Relaxed point defects in Nb12NiSi5 (I422)

Each is one defect in a periodic cell, named by the atoms that it adds and removes. Nearby atoms may have rearranged, and its site needn't be the most stable one. Unless it was free, the lattice is the bulk crystal's, which may come from another functional.

One Nb vacancy (Nb59Ni5Si25), relaxed in r2SCAN:
89
Lattice="9.303 3.101 -7.5727 3.101 -9.303 -7.5727 12.404 24.808 -15.1454" pbc="T T T"
Nb 20.7 17.603 -26.508
Nb 22.718 19.621 -26.523
Si 21.703 21.691 -25.154
Nb 19.607 10.307 -23.961
Nb 17.607 14.518 -23.963
Nb 19.596 16.517 -23.971
Nb 20.696 19.574 -23.951
Si 18.599 12.407 -22.724
Ni 15.5 15.51 -22.704
Si 18.512 18.625 -22.689
Nb 17.605 10.302 -21.473
Nb 16.494 13.398 -21.465
Nb 17.637 16.444 -21.48
Nb 19.607 20.712 -21.475
Si 15.499 9.295 -20.267
Si 15.501 15.528 -20.277
Si 18.528 18.62 -20.205
Si 18.603 24.807 -20.182
Nb 14.489 7.184 -18.937
Nb 13.398 10.298 -18.923
Nb 16.509 11.394 -18.929
Nb 14.499 13.412 -18.934
Nb 16.507 17.593 -18.914
Nb 14.495 19.594 -18.899
Nb 17.593 20.687 -18.931
Nb 16.485 23.786 -18.949
Si 15.505 9.286 -17.681
Si 15.501 15.504 -17.675
Si 15.504 21.707 -17.687
Si 12.408 6.198 -17.588
Si 12.393 12.404 -17.599
Nb 13.395 2.122 -16.394
Nb 11.408 4.097 -16.392
Nb 14.527 5.207 -16.394
Nb 13.41 8.308 -16.389
Nb 11.403 10.296 -16.397
Nb 14.504 11.401 -16.402
Nb 13.4 14.511 -16.385
Nb 14.51 17.604 -16.377
Nb 13.397 20.709 -16.394
Ni 12.398 -0.014 -15.141
Si 9.317 3.091 -15.139
Ni 12.416 6.202 -15.142
Ni 12.397 12.407 -15.143
Ni 12.399 18.602 -15.146
Nb 11.517 -3.983 -13.891
Nb 10.248 -0.973 -13.913
Nb 8.308 0.999 -13.899
Nb 11.42 2.068 -13.868
Nb 10.296 5.203 -13.9
Nb 11.407 8.314 -13.909
Nb 13.404 10.291 -13.897
Nb 10.289 11.408 -13.901
Nb 11.362 14.529 -13.906
Nb 13.398 16.484 -13.9
Nb 11.406 20.711 -13.899
Si 12.408 6.207 -12.702
Si 12.4 12.413 -12.705
Si 9.322 -3.093 -12.615
Si 9.307 3.096 -12.61
Si 9.301 9.304 -12.613
Nb 7.212 -4.105 -11.353
Nb 8.298 -1.011 -11.354
Nb 10.33 1.004 -11.364
Nb 7.2 2.097 -11.358
Nb 11.401 4.114 -11.357
Nb 8.301 5.197 -11.365
Nb 10.321 7.216 -11.368
Nb 11.397 10.313 -11.357
Nb 8.297 11.403 -11.357
Nb 10.318 13.423 -11.36
Si 6.194 -6.191 -10.101
Si 6.204 -0.001 -10.107
Si 9.293 3.093 -10.026
Si 9.303 9.302 -10.028
Nb 5.167 -4.108 -8.766
Nb 7.17 -2.127 -8.831
Nb 8.306 0.987 -8.815
Nb 7.21 4.11 -8.783
Nb 10.29 5.191 -8.849
Nb 8.3 7.184 -8.838
Nb 7.197 10.291 -8.816
Si 6.204 -0.004 -7.576
Si 6.221 6.206 -7.565
Nb 5.217 -2.091 -6.322
Nb 4.094 0.988 -6.328
Nb 7.201 2.104 -6.326
Nb 5.224 4.103 -6.323
Si 3.144 -3.24 -5.194

One Ni vacancy (Nb60Ni4Si25), relaxed in r2SCAN:
89
Lattice="9.303 3.101 -7.5727 3.101 -9.303 -7.5727 12.404 24.808 -15.1454" pbc="T T T"
Nb 20.694 17.6 -26.502
Nb 22.707 19.611 -26.483
Si 21.702 21.705 -25.163
Nb 19.594 10.313 -23.964
Nb 17.563 14.525 -23.953
Nb 19.595 16.486 -23.972
Nb 20.697 19.594 -23.964
Si 18.59 12.419 -22.717
Si 18.591 18.59 -22.717
Nb 17.607 10.307 -21.476
Nb 16.485 13.448 -21.485
Nb 17.562 16.485 -21.485
Nb 16.485 19.592 -21.467
Nb 19.591 20.699 -21.47
Si 15.497 9.299 -20.273
Si 15.505 15.505 -20.214
Si 18.593 18.589 -20.191
Si 18.618 24.825 -20.191
Nb 14.494 7.205 -18.931
Nb 13.413 10.311 -18.932
Nb 16.511 11.391 -18.93
Nb 14.5 13.404 -18.91
Nb 16.51 17.606 -18.91
Nb 14.499 19.619 -18.93
Nb 17.597 20.699 -18.932
Nb 16.516 23.805 -18.931
Si 15.517 9.286 -17.671
Si 15.505 15.505 -17.667
Si 15.493 21.724 -17.671
Si 12.402 6.207 -17.59
Si 12.406 12.399 -17.59
Nb 13.414 2.113 -16.391
Nb 11.409 4.098 -16.386
Nb 14.516 5.221 -16.399
Nb 13.406 8.314 -16.385
Nb 11.402 10.292 -16.385
Nb 14.517 11.394 -16.391
Nb 13.399 14.508 -16.386
Nb 14.508 17.611 -16.386
Nb 13.385 20.718 -16.399
Ni 12.412 -0.001 -15.145
Ni 12.405 6.21 -15.145
Ni 12.403 12.395 -15.145
Si 15.505 15.505 -15.147
Ni 12.395 18.607 -15.145
Nb 11.424 -4.145 -13.913
Nb 10.302 -1.004 -13.903
Nb 11.409 2.106 -13.908
Nb 10.298 5.207 -13.908
Nb 11.396 8.318 -13.897
Nb 13.412 10.288 -13.897
Nb 10.289 11.424 -13.895
Nb 11.4 14.506 -13.903
Nb 13.398 16.5 -13.908
Nb 11.424 20.721 -13.895
Si 12.4 6.21 -12.701
Si 12.408 12.396 -12.701
Si 9.32 -3.113 -12.618
Si 9.303 3.101 -12.625
Si 9.286 9.315 -12.618
Nb 7.21 -4.11 -11.359
Nb 8.3 -1.011 -11.358
Nb 10.313 0.999 -11.384
Nb 7.201 2.091 -11.384
Nb 11.405 4.111 -11.384
Nb 8.293 5.203 -11.384
Nb 10.306 7.213 -11.358
Nb 11.396 10.312 -11.359
Nb 10.316 13.41 -11.357
Nb 8.303 11.399 -11.338
Si 6.185 -6.214 -10.098
Si 6.219 0.012 -10.098
Si 9.303 3.101 -10.08
Si 9.308 9.305 -10.017
Nb 5.213 -4.103 -8.812
Nb 7.191 -2.099 -8.812
Nb 8.323 1.043 -8.807
Nb 7.245 4.081 -8.807
Nb 10.283 5.159 -8.807
Nb 8.322 7.191 -8.826
Nb 7.199 10.298 -8.813
Si 6.217 0.016 -7.572
Si 6.218 6.187 -7.572
Nb 5.217 -2.093 -6.324
Nb 4.105 0.999 -6.33
Nb 7.246 2.121 -6.34
Nb 5.216 4.081 -6.322
Nb 5.207 10.297 -6.335
Si 3.109 -3.097 -5.128

One Si vacancy (Nb60Ni5Si24), relaxed in r2SCAN:
89
Lattice="9.303 3.101 -7.5727 3.101 -9.303 -7.5727 12.404 24.808 -15.1454" pbc="T T T"
Nb 20.707 17.621 -26.51
Si 21.726 21.686 -25.163
Nb 19.579 10.29 -23.96
Nb 17.618 14.508 -23.972
Nb 19.603 16.506 -23.964
Nb 20.719 19.579 -23.96
Si 18.607 12.408 -22.715
Si 18.602 18.607 -22.715
Nb 17.62 10.303 -21.467
Nb 16.5 13.402 -21.485
Nb 17.608 16.5 -21.485
Nb 16.491 19.601 -21.477
Nb 19.601 20.705 -21.471
Si 15.504 9.301 -20.272
Si 15.505 15.505 -20.271
Si 18.575 18.592 -20.169
Si 18.637 24.822 -20.169
Nb 14.487 7.205 -18.936
Nb 13.412 10.304 -18.931
Nb 16.49 11.404 -18.937
Nb 14.537 13.479 -18.904
Nb 17.531 14.537 -18.904
Nb 13.479 16.473 -18.904
Nb 16.473 17.531 -18.904
Nb 14.52 19.606 -18.937
Nb 17.598 20.706 -18.931
Nb 16.522 23.805 -18.936
Si 15.501 9.303 -17.679
Si 15.509 21.707 -17.679
Si 12.383 6.183 -17.59
Si 12.425 12.423 -17.59
Nb 13.391 2.128 -16.388
Nb 11.354 4.057 -16.422
Nb 14.508 5.201 -16.392
Nb 13.399 8.306 -16.392
Nb 11.409 10.3 -16.392
Nb 14.532 11.416 -16.388
Nb 13.454 14.549 -16.422
Nb 14.549 17.556 -16.422
Nb 13.405 20.71 -16.392
Ni 12.388 0.014 -15.155
Ni 12.39 6.186 -15.155
Ni 12.418 12.42 -15.155
Si 15.505 15.505 -15.154
Ni 12.42 18.592 -15.155
Nb 11.409 -4.099 -13.912
Nb 10.289 -1 -13.895
Nb 8.308 0.995 -13.893
Nb 11.409 2.106 -13.893
Nb 10.298 5.207 -13.893
Nb 11.402 8.308 -13.899
Nb 13.406 10.298 -13.899
Nb 10.298 11.418 -13.904
Nb 11.404 14.519 -13.895
Nb 13.399 16.5 -13.893
Nb 11.418 20.712 -13.904
Si 12.402 6.203 -12.699
Si 12.406 12.403 -12.699
Si 9.317 -3.132 -12.596
Si 9.303 3.101 -12.615
Si 9.289 9.334 -12.596
Nb 7.203 -4.109 -11.359
Nb 8.3 -1.017 -11.363
Nb 10.314 1.006 -11.359
Nb 7.208 2.09 -11.359
Nb 11.398 4.112 -11.359
Nb 8.292 5.196 -11.359
Nb 10.306 7.219 -11.363
Nb 11.403 10.311 -11.359
Nb 10.303 13.389 -11.364
Si 6.202 -6.198 -10.107
Si 6.202 -0.004 -10.107
Si 9.303 3.101 -10.022
Si 9.284 9.324 -10.017
Nb 5.205 -4.096 -8.819
Nb 7.199 -2.106 -8.819
Nb 8.306 0.988 -8.827
Nb 7.19 4.098 -8.827
Nb 10.3 5.214 -8.827
Nb 8.302 7.199 -8.819
Nb 7.158 10.353 -8.849
Si 6.206 -0.001 -7.57
Ni 9.303 3.101 -7.587
Si 6.201 6.198 -7.57
Nb 5.207 -2.099 -6.326
Nb 4.101 0.986 -6.322
Nb 7.2 2.106 -6.34
Nb 5.207 4.087 -6.332
Si 3.102 -3.099 -5.127
